Relaxed structures from a DFT study of a C dangling bond (backed by three C, a C on a Si site of the top layer) near the interface of SiO2 on the polar faces of 4H-SiC (model 4)

They can include metastable forms and reference structures, such as a clean host or a free molecule. Learned potentials proposed many of the starting structures, and made any amorphous part.

A reaction's end (C92FH7O62Si118), relaxed in r2SCAN:
280
Lattice="11.0972 0 0 -0.4268 11.089 0 -0.2095 -0.4619 25.8273" pbc="T T T"
C 8.886 4.118 0.644
C 10.214 9.212 0.553
C 1.646 0.391 0.709
C 9.739 1.121 0.717
C 6.713 1.915 0.687
C 0.763 3.327 0.71
C 7.177 9.961 0.682
C 4.181 10.663 0.74
C 3.77 2.572 0.828
C 5.922 4.713 0.81
C 2.947 5.532 0.777
C -0.043 6.277 0.76
C 8.047 7.03 0.789
C 5.072 7.734 0.824
C 2.183 8.558 0.763
Si 6.316 0.15 1.254
Si 0.352 1.605 1.343
Si 8.452 2.37 1.297
Si 10.595 4.567 1.34
Si 1.681 6.786 1.303
Si 9.77 7.518 1.307
Si 0.805 9.745 1.309
Si 8.921 10.457 1.256
Si 3.35 0.839 1.374
Si 2.48 3.815 1.354
Si 7.629 5.302 1.371
Si 4.646 6.004 1.361
Si 6.772 8.236 1.381
Si 5.446 3.054 1.515
Si 3.843 8.969 1.512
C 6.351 0.127 3.195
C 0.365 1.597 3.233
C 8.473 2.348 3.211
C 10.605 4.556 3.235
C 1.664 6.789 3.219
C 9.767 7.523 3.217
C 0.797 9.724 3.214
C 8.914 10.46 3.182
C 3.357 0.845 3.264
C 5.479 3.058 3.349
C 2.492 3.812 3.254
C 7.627 5.293 3.262
C 4.658 6.016 3.264
C 6.778 8.255 3.265
C 3.812 8.984 3.347
Si 9.752 1.103 3.839
Si -0.051 6.29 3.846
Si 10.186 9.238 3.848
Si 7.204 9.985 3.846
Si 1.644 0.361 3.865
Si 6.782 1.832 3.884
Si 3.761 2.572 3.909
Si 0.785 3.324 3.868
Si 8.906 4.061 3.872
Si 5.927 4.797 3.91
Si 2.934 5.541 3.863
Si 8.064 7.024 3.872
Si 5.088 7.742 3.913
Si 2.077 8.497 3.881
Si 4.231 10.725 3.893
C 9.753 1.103 5.741
C -0.056 6.283 5.741
C 10.184 9.242 5.742
C 7.202 9.984 5.747
C 1.647 0.364 5.754
C 6.782 1.836 5.774
C 3.777 2.576 5.783
C 0.787 3.32 5.754
C 8.907 4.055 5.761
C 5.928 4.798 5.784
C 2.932 5.542 5.751
C 8.057 7.019 5.761
C 5.076 7.753 5.787
C 2.073 8.501 5.764
C 4.225 10.723 5.775
Si 8.057 0.609 6.403
Si 5.072 1.351 6.412
Si 2.067 2.094 6.394
Si 10.183 2.823 6.396
Si 7.207 3.563 6.409
Si 4.212 4.307 6.39
Si 1.221 5.047 6.375
Si 9.335 5.783 6.385
Si 6.35 6.523 6.409
Si 3.359 7.265 6.392
Si 0.365 8.008 6.385
Si 8.478 8.749 6.384
Si 5.502 9.487 6.405
Si 2.509 10.228 6.391
Si 10.608 10.966 6.382
C -0.06 -0.116 8.278
C 8.054 0.61 8.304
C 5.074 1.347 8.307
C 2.071 2.103 8.28
C 10.184 2.822 8.302
C 7.208 3.563 8.308
C 4.216 4.303 8.271
C 1.222 5.046 8.262
C 9.329 5.781 8.279
C 6.338 6.523 8.294
C 3.358 7.264 8.28
C 0.363 8.009 8.28
C 8.474 8.749 8.28
C 5.499 9.487 8.307
C 2.51 10.23 8.284
Si 1.654 0.38 8.894
Si 9.753 1.097 8.941
Si 6.779 1.842 8.943
Si 3.786 2.582 8.895
Si 0.792 3.334 8.918
Si 8.917 4.06 8.936
Si 5.916 4.793 8.912
Si 2.934 5.528 8.883
Si -0.058 6.271 8.888
Si 8.043 7.016 8.895
Si 5.061 7.762 8.922
Si 2.081 8.5 8.896
Si 10.179 9.252 8.898
Si 7.208 9.98 8.939
Si 4.214 10.71 8.939
C 1.66 0.393 10.766
C 9.746 1.093 10.849
C 6.778 1.844 10.842
C 3.79 2.577 10.767
C 0.791 3.342 10.817
C 8.921 4.065 10.842
C 5.909 4.787 10.797
C 2.937 5.514 10.752
C -0.053 6.271 10.762
C 8.036 7.015 10.765
C 5.056 7.765 10.817
C 2.08 8.496 10.774
C 10.184 9.258 10.778
C 7.207 9.982 10.844
C 4.211 10.706 10.848
Si 9.761 7.514 11.336
Si 3.364 0.88 11.43
Si 0.364 1.608 11.418
Si 5.469 3.061 11.441
Si 2.522 3.788 11.416
Si 7.612 5.289 11.421
Si 4.624 6.028 11.401
Si 1.665 6.75 11.359
Si 6.774 8.254 11.438
Si 0.809 9.756 11.366
Si 6.351 0.12 11.487
Si 8.483 2.347 11.495
Si 10.625 4.585 11.499
Si 3.759 8.976 11.485
Si 8.913 10.448 11.522
C 1.701 6.695 13.2
C 9.754 7.511 13.154
C 0.851 9.805 13.208
C 0.347 1.614 13.275
C 2.64 3.663 13.325
C 7.571 5.275 13.303
C 4.604 6.033 13.272
C 6.781 8.246 13.331
C 6.348 0.122 13.389
C 3.402 1.037 13.351
C 8.461 2.36 13.419
C 5.307 3.012 13.361
C 10.654 4.608 13.505
C 3.737 8.978 13.457
C 8.92 10.416 13.553
C 3.782 2.573 13.774
Si 8.102 7.016 13.83
Si 1.663 0.426 13.88
Si 5.815 4.78 13.903
Si 2.939 5.465 13.886
Si 0.006 6.479 13.945
Si 5.09 7.711 13.94
Si 1.906 8.427 13.937
Si 9.775 1.109 14.014
Si 6.729 1.859 14.021
Si 0.856 3.283 13.977
Si 8.865 4.113 14.031
Si 10.353 9.107 13.95
Si 4.19 10.755 13.982
Si 7.137 9.94 14.077
F 3.776 2.571 15.174
C 0.386 8.015 15.161
O 8.43 6.978 15.443
O 1.48 0.446 15.524
O 5.666 4.908 15.53
O 2.805 5.458 15.513
O 10.044 1.21 15.646
O 6.927 1.924 15.646
O 0.85 3.031 15.618
O 5.362 7.506 15.557
O 4.232 10.646 15.62
O 8.603 4.349 15.655
O 6.757 9.87 15.705
Si 0.459 1.544 16.187
H 0.39 8.071 16.242
Si 8.45 5.744 16.501
Si 5.605 6.208 16.517
Si 5.433 10.212 16.625
Si 2.888 5.495 17.124
Si 6.713 1.855 17.244
O 7.039 6.025 17.309
O 9.777 5.741 17.41
O 1.435 6.106 17.539
O 4.299 6.262 17.48
O 6.207 0.371 17.58
O 5.551 2.906 17.607
O 0.562 1.463 17.773
O 4.864 9.185 17.767
O 3.176 4.112 17.914
O 8.022 2.003 18.208
Si -0.031 6.212 18.243
O -0.364 7.768 18.58
Si 4.46 3.443 18.66
O 10.492 10.389 19.15
Si 0.234 0.882 19.239
Si 4.575 9.612 19.319
O 3.925 -0.278 19.471
O 3.761 2.272 19.479
O 0.042 5.242 19.559
Si -0.022 8.957 19.622
O 5.357 4.333 19.703
O 10.113 1.787 19.824
Si 8.491 1.971 19.775
O 1.581 9.006 19.753
O 5.956 9.993 20.008
O 1.584 0.943 20.132
Si 3.204 0.967 20.196
O 2.249 6.467 20.234
O 4.027 8.357 20.195
O 7.901 3.381 20.367
Si 2.525 8.02 20.623
O 7.949 0.764 20.729
Si 1.084 5.453 20.761
Si 6.425 3.893 20.854
O 8.256 9.277 20.938
O 10.581 8.492 21.096
Si 7.065 10.346 21.085
O 1.813 4.154 21.405
O 5.804 2.595 21.59
O 8.577 6.75 21.724
O 3.645 1.082 21.764
Si 9.155 8.261 21.8
O 6.545 5.136 21.879
O 0.394 6.175 22.038
O 2.141 8.214 22.203
Si 4.573 2.161 22.52
O 6.554 10.075 22.605
Si 7.491 6.105 22.749
Si 2.449 4.373 22.901
O 3.792 3.513 22.955
Si 1.39 7.025 23.03
O 2.617 5.955 23.301
O 6.637 7.378 23.375
O 9.186 8.563 23.407
Si 6.25 8.946 23.733
O 5.207 1.54 23.886
O 8.242 5.177 23.891
O 4.642 9.032 23.949
O 7.656 2.549 24.047
O 2.971 -0.345 24.142
O 0.998 1.434 24.108
O 10.123 3.254 24.092
O 1.476 3.93 24.087
O -0.02 10.062 24.074
O 0.332 7.469 24.176
Si 10.375 8.681 24.514
Si 8.655 3.732 24.577
Si 1.474 0.005 24.679
Si 0.475 2.848 24.691
Si 6.274 2.276 24.86
Si 3.469 9.625 24.875
O 7.042 9.464 25.054
O 5.744 3.836 25.218
O 2.456 8.328 25.201
H 9.536 0.669 25.444
H 2.775 5.08 25.514
H -0.256 5.798 25.492
H 7.798 6.568 25.525
H 3.626 2.122 25.561
H 4.804 7.278 25.559

A reaction's end (C92FH9O62Si118), relaxed in HSE06:
282
Lattice="11.0972 0 0 -0.4268 11.089 0 -0.2095 -0.4619 25.8273" pbc="T T T"
C 10.213 9.21 0.565
C 1.643 0.39 0.729
C 9.735 1.121 0.732
C 6.708 1.916 0.7
C 0.76 3.328 0.724
C 8.882 4.12 0.66
C 7.173 9.96 0.682
C 3.768 2.571 0.845
C 5.92 4.712 0.819
C 2.943 5.53 0.793
C -0.043 6.279 0.776
C 8.045 7.028 0.806
C 5.068 7.733 0.841
C 2.183 8.56 0.774
C 4.178 10.662 0.761
Si 6.315 0.148 1.268
Si 8.448 2.37 1.309
Si 1.68 6.788 1.321
Si 9.768 7.518 1.324
Si 0.803 9.742 1.324
Si 8.917 10.455 1.266
Si 3.347 0.838 1.392
Si 0.348 1.605 1.358
Si 2.477 3.814 1.369
Si 10.592 4.568 1.354
Si 7.624 5.301 1.39
Si 4.644 6.002 1.376
Si 6.769 8.237 1.394
Si 5.443 3.054 1.532
Si 3.84 8.967 1.532
C 6.35 0.125 3.203
C 0.363 1.595 3.244
C 8.469 2.346 3.22
C 10.602 4.554 3.245
C 1.663 6.787 3.231
C 9.764 7.521 3.227
C 0.794 9.721 3.224
C 8.911 10.457 3.188
C 3.354 0.842 3.277
C 2.489 3.809 3.265
C 7.624 5.29 3.275
C 4.656 6.013 3.274
C 6.776 8.254 3.275
C 5.477 3.056 3.362
C 3.809 8.982 3.362
Si 9.748 1.1 3.845
Si 1.641 0.358 3.873
Si 6.78 1.829 3.892
Si 3.758 2.569 3.918
Si 0.782 3.321 3.875
Si 8.903 4.058 3.88
Si 5.925 4.794 3.92
Si 2.932 5.538 3.871
Si -0.053 6.288 3.854
Si 8.062 7.021 3.879
Si 5.086 7.738 3.921
Si 2.075 8.495 3.891
Si 10.183 9.236 3.856
Si 7.202 9.982 3.854
Si 4.23 10.723 3.902
C 9.75 1.098 5.743
C -0.059 6.279 5.744
C 10.182 9.238 5.746
C 7.2 9.98 5.75
C 1.645 0.36 5.758
C 6.78 1.832 5.778
C 3.774 2.572 5.788
C 0.785 3.316 5.757
C 8.905 4.051 5.765
C 5.925 4.794 5.79
C 2.93 5.537 5.755
C 8.055 7.015 5.765
C 5.075 7.749 5.791
C 2.071 8.497 5.769
C 4.223 10.719 5.78
Si 8.055 0.604 6.405
Si 5.07 1.346 6.415
Si 2.065 2.09 6.396
Si 10.18 2.818 6.397
Si 7.205 3.558 6.412
Si 4.21 4.302 6.393
Si 1.219 5.042 6.375
Si 9.333 5.778 6.386
Si 6.348 6.518 6.411
Si 3.357 7.26 6.392
Si 0.362 8.004 6.385
Si 8.475 8.745 6.383
Si 5.499 9.482 6.407
Si 2.508 10.224 6.393
Si 10.605 10.962 6.382
C -0.062 -0.121 8.273
C 8.051 0.605 8.3
C 5.072 1.341 8.306
C 2.07 2.098 8.278
C 10.181 2.816 8.298
C 7.206 3.557 8.306
C 4.215 4.295 8.27
C 1.221 5.04 8.257
C 9.328 5.774 8.275
C 6.335 6.516 8.292
C 3.357 7.257 8.275
C 0.361 8.003 8.276
C 8.47 8.743 8.275
C 5.497 9.482 8.305
C 2.509 10.224 8.281
Si 1.653 0.375 8.887
Si 9.75 1.091 8.934
Si 6.776 1.836 8.939
Si 3.784 2.575 8.895
Si 0.79 3.329 8.911
Si 8.915 4.054 8.931
Si 5.914 4.785 8.909
Si 2.932 5.521 8.876
Si -0.058 6.264 8.88
Si 8.041 7.009 8.886
Si 5.058 7.755 8.916
Si 2.08 8.492 8.886
Si 10.176 9.247 8.887
Si 7.205 9.974 8.933
Si 4.212 10.705 8.938
C 2.936 5.505 10.74
C 1.659 0.386 10.753
C 9.741 1.086 10.837
C 6.776 1.838 10.834
C 3.788 2.566 10.764
C 0.788 3.336 10.804
C 8.92 4.059 10.834
C 5.907 4.778 10.79
C -0.053 6.262 10.751
C 8.034 7.006 10.752
C 5.054 7.757 10.808
C 2.08 8.486 10.759
C 10.18 9.251 10.761
C 7.207 9.976 10.834
C 4.21 10.698 10.844
Si 1.666 6.74 11.344
Si 9.759 7.506 11.314
Si 0.807 9.745 11.338
Si 3.361 0.871 11.433
Si 0.362 1.601 11.398
Si 5.465 3.052 11.439
Si 2.52 3.78 11.406
Si 7.609 5.282 11.408
Si 4.622 6.019 11.389
Si 6.774 8.246 11.419
Si 6.351 0.114 11.478
Si 8.479 2.341 11.483
Si 10.625 4.577 11.489
Si 3.757 8.968 11.473
Si 8.913 10.44 11.509
C 9.753 7.503 13.128
C 0.342 1.605 13.248
C 1.703 6.682 13.185
C 0.849 9.788 13.171
C 2.637 3.654 13.305
C 7.57 5.269 13.29
C 4.601 6.021 13.26
C 6.781 8.239 13.305
C 6.353 0.117 13.379
C 3.395 1.025 13.357
C 8.456 2.358 13.404
C 5.302 3.003 13.355
C 3.732 8.965 13.44
C 10.656 4.602 13.49
C 8.925 10.407 13.528
C 3.772 2.569 13.766
Si 8.103 7.01 13.803
Si 1.647 0.403 13.851
Si 0.862 3.269 13.948
Si 5.815 4.768 13.884
Si 2.934 5.446 13.87
Si 0.005 6.474 13.917
Si 5.089 7.703 13.91
Si 1.901 8.418 13.904
Si 10.356 9.098 13.917
Si 9.771 1.107 13.983
Si 6.726 1.862 14.003
Si 8.871 4.112 14.011
Si 7.146 9.928 14.049
Si 4.191 10.741 13.962
H 3.743 2.587 14.854
C 0.385 8.01 15.125
O 8.441 6.982 15.414
O 1.372 0.357 15.475
O 5.656 4.894 15.516
O 2.822 5.407 15.506
O 5.378 7.505 15.524
O 10.009 1.24 15.614
O 6.896 1.957 15.643
O 0.886 2.983 15.582
O 8.623 4.36 15.636
O 4.285 10.608 15.595
O 6.795 9.837 15.681
Si 0.437 1.513 16.15
H 0.389 8.077 16.205
Si 8.467 5.756 16.473
Si 5.616 6.211 16.482
Si 5.477 10.174 16.6
F 3.269 1.486 16.854
H 4.121 1.847 16.974
Si 2.905 5.513 17.113
Si 6.725 1.837 17.24
O 7.049 6.025 17.271
O 9.787 5.768 17.392
O 4.311 6.291 17.443
O 6.3 0.329 17.545
O 1.45 6.116 17.518
O 5.423 2.762 17.589
O 0.501 1.445 17.737
O 4.876 9.198 17.77
O 3.214 4.167 17.959
Si -0.016 6.232 18.221
O 7.966 2.078 18.254
O -0.332 7.788 18.558
Si 4.468 3.469 18.71
Si 0.232 0.885 19.214
O 10.487 10.395 19.153
Si 4.576 9.648 19.312
O 3.958 -0.209 19.455
O 0.054 5.271 19.541
O 3.754 2.373 19.606
O 5.487 4.324 19.643
Si -0.023 8.968 19.618
O 10.11 1.782 19.813
Si 8.497 1.979 19.805
O 1.575 9.041 19.776
O 5.956 10.007 20.015
O 1.591 0.968 20.092
Si 3.205 1.002 20.205
O 2.247 6.498 20.236
O 4.012 8.406 20.193
O 7.954 3.381 20.446
Si 2.519 8.049 20.632
O 7.949 0.764 20.74
Si 1.082 5.482 20.753
Si 6.469 3.898 20.876
O 8.245 9.282 20.955
O 10.562 8.489 21.077
Si 7.058 10.349 21.099
O 1.796 4.179 21.4
O 5.796 2.619 21.591
O 8.57 6.759 21.744
O 3.642 1.08 21.779
Si 9.151 8.267 21.807
O 6.545 5.152 21.886
O 0.387 6.197 22.027
O 2.141 8.221 22.212
Si 4.566 2.177 22.519
O 6.539 10.072 22.615
Si 7.488 6.115 22.767
O 3.777 3.528 22.934
Si 2.429 4.378 22.896
Si 1.381 7.031 23.028
O 2.594 5.955 23.305
O 6.632 7.384 23.39
O 9.197 8.572 23.41
Si 6.24 8.949 23.748
O 5.201 1.573 23.89
O 8.229 5.179 23.905
O 4.635 9.034 23.974
O 0.979 1.427 24.132
O 7.652 2.556 24.069
O 10.117 3.263 24.112
O 1.472 3.913 24.084
O -0.016 10.06 24.095
O 2.967 -0.345 24.171
O 0.332 7.471 24.18
Si 10.378 8.681 24.526
Si 8.649 3.737 24.596
Si 1.47 0.005 24.703
Si 0.468 2.846 24.705
Si 6.268 2.287 24.877
Si 3.461 9.624 24.901
O 7.03 9.459 25.069
O 5.744 3.841 25.246
O 2.45 8.331 25.231
H 9.535 0.671 25.46
H 2.766 5.077 25.53
H -0.254 5.805 25.509
H 7.797 6.559 25.544
H 3.627 2.117 25.58
H 4.797 7.281 25.577

A reaction's end (C92FH9O62Si118), relaxed in HSE06:
282
Lattice="11.0972 0 0 -0.4268 11.089 0 -0.2095 -0.4619 25.8273" pbc="T T T"
C 10.216 9.211 0.565
C 1.646 0.392 0.729
C 9.738 1.122 0.731
C 6.711 1.918 0.701
C 0.762 3.329 0.725
C 8.885 4.122 0.66
C 7.176 9.961 0.677
C 3.77 2.573 0.845
C 5.923 4.713 0.82
C 2.946 5.532 0.794
C -0.041 6.28 0.776
C 8.047 7.029 0.806
C 5.07 7.735 0.842
C 2.186 8.562 0.774
C 4.181 10.663 0.761
Si 6.318 0.15 1.266
Si 8.45 2.372 1.308
Si 1.682 6.79 1.321
Si 9.771 7.519 1.323
Si 0.806 9.744 1.324
Si 8.919 10.456 1.263
Si 3.35 0.839 1.391
Si 0.35 1.607 1.357
Si 2.479 3.816 1.369
Si 10.594 4.569 1.353
Si 7.627 5.303 1.389
Si 4.646 6.003 1.376
Si 6.771 8.239 1.392
Si 5.446 3.056 1.531
Si 3.842 8.969 1.532
C 6.352 0.127 3.202
C 0.364 1.597 3.244
C 8.471 2.348 3.22
C 10.603 4.557 3.245
C 1.664 6.79 3.231
C 9.766 7.523 3.227
C 0.796 9.723 3.225
C 8.912 10.459 3.187
C 3.356 0.844 3.277
C 2.491 3.811 3.266
C 7.626 5.292 3.275
C 4.657 6.015 3.275
C 6.777 8.256 3.274
C 5.478 3.058 3.362
C 3.811 8.984 3.362
Si 9.75 1.102 3.844
Si 1.642 0.36 3.872
Si 6.782 1.831 3.891
Si 3.76 2.571 3.917
Si 0.783 3.323 3.874
Si 8.905 4.06 3.88
Si 5.927 4.796 3.919
Si 2.933 5.541 3.87
Si -0.052 6.29 3.853
Si 8.063 7.024 3.879
Si 5.087 7.74 3.921
Si 2.076 8.497 3.891
Si 10.184 9.238 3.855
Si 7.204 9.985 3.852
Si 4.231 10.725 3.9
C 9.751 1.101 5.743
C -0.058 6.282 5.744
C 10.182 9.241 5.746
C 7.2 9.983 5.75
C 1.645 0.363 5.758
C 6.78 1.834 5.777
C 3.775 2.575 5.788
C 0.785 3.318 5.757
C 8.905 4.053 5.765
C 5.926 4.797 5.79
C 2.93 5.54 5.755
C 8.055 7.018 5.765
C 5.075 7.751 5.791
C 2.071 8.5 5.77
C 4.224 10.722 5.779
Si 8.055 0.607 6.404
Si 5.071 1.349 6.413
Si 2.064 2.092 6.394
Si 10.181 2.821 6.396
Si 7.205 3.56 6.41
Si 4.21 4.305 6.391
Si 1.219 5.045 6.375
Si 9.333 5.781 6.385
Si 6.348 6.521 6.41
Si 3.358 7.263 6.392
Si 0.362 8.006 6.385
Si 8.475 8.748 6.383
Si 5.5 9.485 6.406
Si 2.508 10.227 6.392
Si 10.605 10.965 6.382
C -0.063 -0.118 8.274
C 8.051 0.607 8.3
C 5.071 1.343 8.305
C 2.068 2.1 8.277
C 10.181 2.818 8.299
C 7.206 3.56 8.306
C 4.214 4.299 8.268
C 1.22 5.043 8.258
C 9.326 5.778 8.274
C 6.334 6.519 8.292
C 3.356 7.26 8.277
C 0.36 8.007 8.276
C 8.47 8.746 8.275
C 5.497 9.484 8.305
C 2.508 10.227 8.28
Si 1.652 0.378 8.886
Si 9.749 1.093 8.934
Si 6.776 1.839 8.937
Si 3.783 2.579 8.888
Si 0.789 3.332 8.911
Si 8.915 4.057 8.93
Si 5.914 4.789 8.906
Si 2.931 5.524 8.875
Si -0.06 6.268 8.88
Si 8.04 7.013 8.887
Si 5.057 7.759 8.916
Si 2.078 8.496 8.887
Si 10.175 9.25 8.888
Si 7.204 9.977 8.934
Si 4.211 10.708 8.935
C 2.934 5.508 10.741
C -0.056 6.266 10.75
C 1.656 0.39 10.754
C 9.74 1.089 10.838
C 6.774 1.84 10.833
C 3.786 2.571 10.757
C 0.788 3.339 10.806
C 8.919 4.062 10.832
C 5.906 4.782 10.789
C 8.032 7.011 10.754
C 5.052 7.761 10.808
C 2.077 8.491 10.761
C 10.179 9.255 10.763
C 7.204 9.979 10.835
C 4.207 10.701 10.842
Si 1.662 6.744 11.343
Si 9.757 7.51 11.315
Si 0.805 9.751 11.344
Si 3.36 0.876 11.42
Si 0.359 1.605 11.399
Si 5.464 3.055 11.429
Si 2.519 3.783 11.403
Si 7.609 5.285 11.407
Si 4.62 6.023 11.388
Si 6.771 8.249 11.424
Si 6.348 0.117 11.477
Si 8.477 2.344 11.483
Si 10.623 4.582 11.489
Si 3.754 8.97 11.474
Si 8.909 10.442 11.511
C 9.75 7.507 13.129
C 1.701 6.686 13.182
C 0.848 9.799 13.18
C 3.396 1.038 13.34
C 0.336 1.61 13.251
C 5.295 3.005 13.345
C 2.641 3.65 13.308
C 7.568 5.271 13.286
C 4.599 6.027 13.257
C 6.777 8.241 13.313
C 6.346 0.119 13.377
C 8.452 2.36 13.401
C 3.728 8.97 13.44
C 10.654 4.607 13.486
C 8.917 10.407 13.53
C 3.777 2.568 13.756
Si 8.1 7.011 13.808
Si 1.647 0.419 13.852
Si 5.813 4.775 13.881
Si 2.936 5.454 13.87
Si 0.003 6.478 13.917
Si 5.085 7.706 13.919
Si 1.899 8.421 13.907
Si 10.351 9.101 13.921
Si 9.764 1.105 13.982
Si 6.723 1.858 14.009
Si 0.853 3.273 13.954
Si 8.866 4.114 14.011
Si 4.186 10.747 13.961
Si 7.134 9.933 14.059
F 3.773 2.573 15.139
C 0.383 8.012 15.126
O 8.441 6.979 15.416
O 1.417 0.41 15.486
O 5.672 4.907 15.505
O 2.804 5.438 15.498
O 5.362 7.504 15.533
O 10.01 1.212 15.612
O 6.921 1.932 15.634
O 0.841 3.005 15.591
O 8.618 4.359 15.634
O 4.24 10.619 15.597
O 6.759 9.858 15.685
Si 0.422 1.526 16.155
H 0.389 8.069 16.207
Si 8.461 5.752 16.478
Si 5.611 6.206 16.488
Si 5.44 10.2 16.608
H 3.289 0.784 17.068
Si 2.9 5.48 17.107
Si 6.723 1.847 17.235
O 7.046 6.032 17.276
H 3.1 1.431 17.37
O 9.782 5.756 17.396
O 4.305 6.258 17.448
O 1.445 6.081 17.527
O 6.224 0.36 17.552
O 5.565 2.89 17.619
O 0.498 1.453 17.742
O 4.851 9.2 17.764
O 3.208 4.111 17.913
O 8.021 1.989 18.211
Si -0.019 6.211 18.228
O -0.33 7.771 18.559
Si 4.49 3.453 18.672
O 10.508 10.384 19.145
Si 0.234 0.879 19.22
Si 4.585 9.615 19.323
O 3.965 -0.257 19.522
O 3.793 2.315 19.538
O 0.043 5.253 19.552
Si -0.01 8.954 19.613
O 5.4 4.35 19.693
O 10.11 1.763 19.83
Si 8.491 1.956 19.776
O 1.589 9.014 19.759
O 5.984 9.954 19.997
O 1.603 0.966 20.081
Si 3.219 0.992 20.208
O 2.243 6.473 20.237
O 4.027 8.359 20.188
O 7.912 3.367 20.372
Si 2.528 8.023 20.624
O 7.931 0.758 20.73
Si 1.077 5.463 20.76
Si 6.445 3.898 20.857
O 8.274 9.294 20.96
O 10.579 8.482 21.077
Si 7.064 10.338 21.091
O 1.794 4.164 21.411
O 5.804 2.616 21.599
O 8.579 6.763 21.741
O 3.628 1.113 21.784
Si 9.166 8.267 21.807
O 6.568 5.142 21.878
O 0.386 6.185 22.034
O 2.144 8.211 22.202
Si 4.571 2.19 22.525
O 6.537 10.06 22.603
Si 7.497 6.111 22.76
O 3.792 3.544 22.946
Si 2.436 4.378 22.902
Si 1.383 7.028 23.024
O 2.596 5.955 23.307
O 6.637 7.378 23.387
O 9.205 8.57 23.411
Si 6.242 8.943 23.743
O 5.201 1.576 23.894
O 8.238 5.181 23.905
O 4.639 9.03 23.975
O 0.983 1.427 24.133
O 7.657 2.556 24.071
O 10.123 3.265 24.113
O 1.482 3.912 24.093
O -0.011 10.061 24.095
O 2.971 -0.345 24.17
O 0.339 7.472 24.179
Si 10.384 8.681 24.525
Si 8.654 3.739 24.595
Si 1.475 0.006 24.702
Si 0.472 2.847 24.706
Si 6.272 2.289 24.877
Si 3.466 9.624 24.9
O 7.032 9.457 25.064
O 5.75 3.844 25.247
O 2.453 8.333 25.233
H 9.537 0.674 25.46
H 2.768 5.079 25.531
H -0.251 5.807 25.509
H 7.799 6.56 25.543
H 3.63 2.12 25.581
H 4.798 7.283 25.577
